Relaxed point defects in Ba2SiGe (Amm2)

Each is one defect in a periodic cell, named by the atoms that it adds and removes. Nearby atoms may have rearranged, and its site needn't be the most stable one. Unless it was free, the lattice is the bulk crystal's, which may come from another functional.

One Ba vacancy (Ba23Ge12Si12), relaxed in r2SCAN+rVV10:
47
Lattice="0 0 11.9642 -8.3976 -7.5795 5.9821 16.7953 0 -23.9285" pbc="T T T"
Ge 10.505 -4.959 -17.225
Ge 14.688 0 -17.093
Ba 12.607 -2.525 -16.256
Ba 10.405 -5.138 -13.67
Ba 10.522 0 -13.638
Ba 14.802 0 -13.433
Si 12.592 -2.552 -12.713
Si 8.398 -2.537 -12.702
Ge 10.509 -2.523 -11.249
Ba 8.398 -5.024 -10.254
Ba 8.398 0 -10.32
Ba 12.714 0 -10.32
Ba 6.273 -2.497 -7.668
Ba 10.522 -2.497 -7.668
Si 4.194 -5.027 -6.731
Si 8.398 -4.92 -6.704
Si 8.398 0 -6.728
Si 12.63 0 -6.677
Ge 2.111 -5.057 -5.267
Ge 6.291 -4.959 -5.26
Ge 6.289 0 -5.269
Ge 10.507 0 -5.269
Ba 4.188 -2.525 -4.292
Ba 8.398 -2.496 -4.32
Ba 2.125 -5.082 -1.685
Ba 6.39 -5.138 -1.705
Ba 6.274 0 -1.673
Ba 1.994 0 -1.469
Si 0 -2.66 -0.722
Si 4.203 -2.552 -0.748
Ge 2.107 -2.62 0.722
Ge 6.286 -2.523 0.715
Ba 4.081 0 1.644
Ba 0 -5.083 1.662
Ba 4.21 -5.054 1.69
Ba -2.007 -2.442 4.277
Ba 2.007 -2.442 4.277
Si -4.194 -5.027 5.234
Si 0 -5.042 5.244
Si 4.165 0 5.287
Si 0 0 5.434
Ge -2.111 -5.057 6.697
Ge 2.108 0 6.835
Ba 0 -2.555 7.693
Ba -2.125 -5.082 10.279
Ge -2.107 -2.62 12.686
Ba -4.21 -5.054 13.654

One Ge vacancy (Ba24Ge11Si12), relaxed in r2SCAN+rVV10:
47
Lattice="0 0 11.9642 -8.3976 -7.5795 5.9821 16.7953 0 -23.9285" pbc="T T T"
Ba 16.765 0 -22.245
Si 16.642 0 -18.579
Ge 10.497 -5.094 -17.207
Ge 14.561 0 -17.216
Ba 12.557 -2.554 -16.266
Ba 10.497 0 -13.615
Ba 14.669 0 -13.633
Ba 10.497 -5.204 -13.533
Si 8.408 -2.553 -12.705
Si 12.586 -2.553 -12.705
Ge 10.497 -2.59 -11.23
Ba 8.307 -5.06 -10.315
Ba 8.407 0 -10.317
Ba 12.587 0 -10.317
Ba 10.497 -2.566 -7.679
Ba 6.314 -2.506 -7.65
Si 8.402 -5.065 -6.714
Si 4.188 -5.027 -6.722
Si 8.469 0 -6.705
Si 12.525 0 -6.705
Ge 6.297 -5.051 -5.259
Ge 6.433 0 -5.252
Ge 10.497 0 -5.261
Ge 2.099 -4.989 -5.248
Ba 8.437 -2.554 -4.302
Ba 4.289 -2.52 -4.333
Ba 6.282 -5.074 -1.668
Ba 2.099 -5.014 -1.696
Ba 6.325 0 -1.669
Ba 2.099 0 -1.646
Si 0.004 -2.515 -0.732
Si 4.195 -2.515 -0.732
Ge 2.099 -2.485 0.739
Ge 6.299 -2.529 0.723
Ba 0.039 -5.025 1.68
Ba 4.16 -5.025 1.68
Ba 4.23 0 1.684
Ba -2.115 -2.506 4.314
Ba 2.099 -2.375 4.413
Si -4.203 -5.065 5.25
Si 0.01 -5.027 5.242
Si 4.352 0 5.35
Ge -2.099 -5.051 6.705
Ba -0.09 -2.52 7.632
Ba -2.083 -5.074 10.296
Ge -2.1 -2.529 12.688
Ba -4.108 -5.06 13.614

One Si vacancy (Ba24Ge12Si11), relaxed in r2SCAN+rVV10:
47
Lattice="0 0 11.9642 -8.3976 -7.5795 5.9821 16.7953 0 -23.9285" pbc="T T T"
Ge 14.561 0 -17.321
Ge 10.493 -5.065 -17.199
Ba 12.584 -2.502 -16.268
Ba 10.594 -5.044 -13.608
Ba 10.488 0 -13.598
Ba 14.666 0 -13.641
Si 8.398 -2.592 -12.68
Si 12.597 -2.53 -12.67
Ge 10.486 -2.55 -11.206
Ba 8.398 -5.201 -10.378
Ba 8.398 0 -10.296
Ba 12.571 0 -10.283
Ba 6.335 -2.552 -7.651
Ba 10.46 -2.552 -7.651
Si 4.199 -5.05 -6.688
Si 8.398 -5.094 -6.707
Si 8.398 0 -6.684
Si 12.473 0 -6.691
Ge 6.302 -5.065 -5.234
Ge 2.088 -5.029 -5.224
Ge 6.364 0 -5.243
Ge 10.431 0 -5.243
Ba 8.398 -2.562 -4.276
Ba 4.211 -2.502 -4.304
Ba 2.063 -5.027 -1.668
Ba 2.13 0 -1.677
Ba 6.201 -5.044 -1.644
Ba 6.307 0 -1.634
Si 0 -2.486 -0.725
Si 4.199 -2.53 -0.706
Ge 2.096 -2.515 0.748
Ge 6.31 -2.55 0.758
Ba 0 0 1.645
Ba 4.187 -5.077 1.678
Ba 0 -5.018 1.706
Ba 4.224 0 1.681
Ba -2.197 -2.535 4.338
Ba 2.197 -2.535 4.338
Si -4.199 -5.05 5.276
Si 0 -4.988 5.267
Si 4.322 0 5.273
Ge 2.234 0 6.607
Ge -2.088 -5.029 6.74
Ba 0 -2.379 7.569
Ba -2.063 -5.027 10.296
Ge -2.096 -2.515 12.712
Ba -4.187 -5.077 13.642
